Monoclinic Ca4BiSb3O14 from first principles

This crystal was built from Ca2Bi2O7 (Imma; itself a constructed crystal) by replacing 75% of the Bi by Sb in an ordered pattern.

How was it computed?
We optimised the atoms and lattice with plane-wave HSE06 in VASP, keeping the symmetry. For comparison we relaxed it with r2SCAN (VASP) and the machine-learned potential SevenNet-0.

Computing times, on virtual CPUs of a shared Intel Xeon server
Method | k-points | One run
HSE06 (VASP) | 2×2×2 | 19 min on 16 CPUs
r2SCAN (VASP) | 4×4×4 | 3.9 min on 8 CPUs
SevenNet-0 | n/a | under 1 s on 1 CPU
One run is the wall time to compute the 22-atom cell from scratch, at fixed geometry with those k-points, plus any analysis of its bands, orbitals and charges, which differs between methods. Semilocal runs correct the energies, forces and stresses of HSE06 (VASP) for a coarse k-mesh, and a single run's time leaves them out.

Spin-orbit coupling is left out of the properties listed below, though the crystal holds Bi and Sb. The HSE06 k-mesh is coarse, which can put its gap about 0.05 eV off.

Where are the atoms?
Monoclinic, C2/m (No. 12), with a = 10.550 Å, b = 10.326 Å, c = 7.396 Å, β = 134.4°
O 4i (0.1066, 0, 0.849), 8j (0.0218, 0.3419, 0.268), 8j (0.1831, 0.1308, 0.635), 8j (0.1961, 0.1348, 0.236)
Ca 4e (1/4, 1/4, 0), 2b (0, 1/2, 0), 2d (0, 1/2, 1/2)
Sb 4f (1/4, 1/4, 1/2), 2c (0, 0, 1/2)
Bi 2a (0, 0, 0)

Ca has 8 O at 2.26 to 2.80 Å; Bi has 6 O at 2.05 to 2.07 Å; Sb has 6 O at 1.96 to 2.00 Å.

What does the calculation predict?
Property | HSE06 | r2SCAN | SevenNet-0
Band gap (eV) | 2.84 | 1.69 | n/a
Formation energy (eV/atom) | −2.088 | −2.277 | −2.059
Volume per atom (Å³) | 13.09 | 13.13 | 13.58
Bulk modulus (GPa) | n/a | n/a | 126
Harmonic-mean electron mass (m_e) | n/a | 0.375 | n/a
Harmonic-mean hole mass (m_e) | n/a | 1.66 | n/a

In HSE06 the gap is indirect; the valence edge is mainly O p; the conduction edge is mainly O p, Sb s and Bi s.

What is known of its stability?
At 0 K, SevenNet-0 finds no imaginary vibration at the zone centre. Its HSE06 energy of mixing from Ca2Bi2O7 and Ca2Sb2O7 in the Imma structure is +11 meV/atom.